Relaxed structures from a DFT study of an O vacancy in a stack of monoclinic HfO2(010) between W(110) electrodes

They can include metastable forms and reference structures, such as a clean host or a free molecule. Learned potentials proposed many of the starting structures, and made any amorphous part.

A periodic cell (Hf56O112W75), relaxed in HSE06:
243
Lattice="10.59 0 0 -1.6816 10.0883 0 0.0803 -0.7164 30.0287" pbc="T T T"
W 5.816 4.929 0.024
W 1 8.904 0.005
W 5.614 2.288 0.118
W 8.574 5.58 0.136
W 0.832 6.197 0.082
W 3.392 6.908 0.132
W 6.179 7.584 0.062
W 3.27 4.27 0.191
W 4.171 0.501 2.201
W 6.897 1.177 2.167
W 9.609 1.854 2.171
W 1.72 2.511 2.214
W -0.721 4.531 2.211
W 7.42 6.569 2.233
W 4.959 8.59 2.208
W 7.689 9.254 2.205
W -0.201 9.923 2.201
W 4.434 3.196 2.253
W 7.157 3.876 2.255
W 1.971 5.198 2.271
W 4.728 5.885 2.297
W -0.467 7.234 2.251
W 2.251 7.913 2.262
W 8.14 0.174 4.423
W 0.253 0.852 4.444
W 8.393 2.858 4.432
W 6.203 7.578 4.446
W 8.907 8.243 4.448
W 3.735 9.593 4.444
W 2.964 1.514 4.45
W 5.684 2.184 4.456
W 0.507 3.524 4.47
W 3.216 4.2 4.504
W 5.939 4.88 4.46
W 8.656 5.545 4.474
W 0.766 6.236 4.48
W 3.475 6.903 4.483
W 1.006 8.924 4.462
W 6.905 1.176 6.642
W 4.187 0.515 6.671
W 9.638 1.825 6.665
W 4.45 3.195 6.71
W 7.183 3.86 6.707
W -0.681 4.556 6.701
W 1.977 5.193 6.722
W 4.729 5.897 6.676
W 7.453 6.553 6.681
W -0.467 7.203 6.721
W 2.265 7.903 6.697
W 4.99 8.603 6.656
W 7.673 9.234 6.66
W -0.195 9.912 6.681
W 1.727 2.526 6.756
W 8.431 2.878 8.73
W 3.429 6.913 8.761
W 6.202 7.544 8.811
W 3.766 9.629 8.827
W 0.131 0.776 8.861
W 3.029 1.523 8.947
W 3.27 4.256 8.851
W 5.969 4.893 8.878
W 0.927 8.958 8.867
W 8.115 0.163 8.951
W 5.685 2.117 8.955
W 0.732 6.258 8.957
W 8.902 8.2 8.964
W 0.565 3.525 9.095
W 8.631 5.471 9.074
O 2.326 3.077 10.272
O 0.119 1.898 10.522
O 2.659 0.15 10.62
O 4.569 4.801 10.551
O 5.685 7.424 10.778
O 3.705 9.098 10.807
O 8.063 -0.034 10.898
O 5.899 2.5 11.035
Hf 7.395 8.404 11.432
Hf 7.778 3.493 11.527
Hf 3.953 2.964 11.603
Hf 1.926 8.614 11.566
Hf 6.335 0.545 11.85
Hf 0.978 0.74 11.943
Hf 0.041 5.711 11.916
Hf 5.407 5.937 12.069
O 1.723 6.837 12.494
O 7.892 1.837 12.64
O 2.603 1.812 12.662
O 9.177 4.407 12.826
O 7.076 6.891 12.792
O 8.483 9.497 12.89
O 3.957 4.445 13.039
O 6.569 4.433 13.017
O 1.165 4.514 13.115
O 0.524 9.395 13.082
O 3.123 9.56 13.101
O 5.098 1.953 13.242
O 5.75 9.463 13.229
O -0.867 6.881 13.305
O 0.017 1.797 13.413
O 4.319 6.934 13.382
Hf 3.545 0.742 14.149
Hf 8.87 0.73 14.078
Hf 2.643 5.785 14.055
Hf 8.072 5.761 14.111
Hf 0.049 3.489 14.527
Hf -0.797 8.552 14.535
Hf 5.306 3.542 14.601
Hf 4.464 8.604 14.593
O 8.88 2.47 15.18
O 2.693 7.517 15.193
O 8.103 7.487 15.232
O 3.625 2.47 15.269
O 2.286 -0.15 15.6
O 10.249 -0.149 15.614
O 1.483 4.894 15.609
O 6.764 4.888 15.559
O 9.426 4.896 15.612
O 4.937 -0.125 15.702
O 7.616 -0.123 15.657
O 4.109 4.923 15.663
O 6.258 2.435 15.996
O 0.958 2.463 16.022
O 0.114 7.491 16.011
O 5.412 7.502 16.019
Hf 2.678 3.527 16.73
Hf 7.978 3.497 16.691
Hf 1.832 8.551 16.722
Hf 7.147 8.559 16.695
Hf 0.933 0.729 17.137
Hf 0.106 5.763 17.129
Hf 5.389 5.791 17.149
Hf 6.247 0.722 17.162
O 2.657 1.776 17.812
O 7.968 1.787 17.808
O 1.826 6.822 17.82
O 7.124 6.82 17.802
O 3.959 4.401 18.197
O 6.604 4.38 18.222
O 9.26 4.389 18.152
O 0.472 9.428 18.248
O 3.128 9.428 18.202
O 8.426 9.434 18.158
O 1.313 4.39 18.267
O 5.779 9.425 18.265
O 0.025 1.78 18.625
O 5.318 1.789 18.627
O -0.803 6.81 18.621
O 4.475 6.828 18.633
Hf 3.592 0.742 19.301
Hf 8.887 0.726 19.3
Hf 2.746 5.784 19.319
Hf 8.044 5.76 19.282
Hf 0.034 3.505 19.744
Hf 5.327 3.519 19.736
Hf -0.784 8.531 19.732
Hf 4.502 8.561 19.753
O 3.595 2.478 20.39
O 8.889 2.465 20.381
O 2.782 7.5 20.436
O 8.081 7.485 20.381
O 6.759 4.891 20.733
O 2.326 -0.162 20.76
O 7.609 -0.153 20.759
O 10.261 -0.162 20.839
O 1.472 4.905 20.782
O 4.961 -0.143 20.872
O 4.114 4.889 20.898
O 9.408 4.887 20.876
O 6.242 2.446 21.206
O 0.965 2.459 21.209
O 0.147 7.495 21.227
O 5.442 7.476 21.199
Hf 2.675 3.517 21.915
Hf 7.95 3.511 21.883
Hf 7.156 8.532 21.867
Hf 1.86 8.57 21.916
Hf 0.975 0.707 22.305
Hf 0.125 5.763 22.349
Hf 6.225 0.751 22.352
Hf 5.38 5.784 22.364
O 2.703 1.774 22.954
O 7.98 1.755 22.959
O 7.142 6.816 23.016
O 1.848 6.864 23.081
O 6.565 4.345 23.337
O 5.789 9.35 23.32
O 9.245 4.34 23.412
O 1.313 4.375 23.445
O 8.48 9.347 23.371
O 0.505 9.435 23.423
O 3.151 9.444 23.4
O 3.919 4.427 23.458
O 0.075 1.736 23.778
O -0.725 6.792 23.845
O 5.327 1.839 23.866
O 4.464 6.836 23.863
Hf 8.886 0.627 24.373
Hf 8.058 5.731 24.444
Hf 3.572 0.777 24.523
Hf 2.725 5.783 24.538
Hf 4.543 8.641 24.914
Hf -0.032 3.418 24.951
Hf 5.264 3.563 24.984
Hf -0.687 8.562 24.986
O 7.366 0.11 25.628
O 9.068 2.169 25.643
O 3.48 2.516 25.647
O 6.677 4.946 25.721
O 8.429 7.255 25.741
O 2.384 -0.182 25.911
O 1.317 4.916 25.93
O 4.929 -0.067 25.957
O 3.056 7.382 25.967
O 10.139 -0.387 26.108
O 9.246 4.655 26.203
O 3.952 4.922 26.239
O 5.8 7.602 26.331
O 0.849 2.4 26.521
O 0.445 7.533 26.463
O 6.138 2.642 26.597
Hf 2.461 3.571 27.094
Hf 1.953 8.839 27.153
Hf 7.505 8.09 27.334
Hf 6.424 0.723 27.398
Hf 9.939 1.233 27.41
Hf 7.471 4.034 27.364
Hf -0.153 5.881 27.407
Hf 4.512 6.554 27.513
O 8.251 -0.272 27.925
O 8.216 2.163 27.938
O 3.995 8.721 27.9
O 8.596 6.33 28.203
O 6.084 5.36 28.266
O 0.742 4.293 28.378
O 4.579 0.88 28.492
O 2.41 2.412 28.801
W 8.217 -0.576 29.946
W 3.068 0.746 29.916
W 3.772 8.737 29.89
W 0.372 0.039 30.011
W 8.432 2.246 29.959
W 0.591 2.766 29.962
W 9.015 7.493 30.004
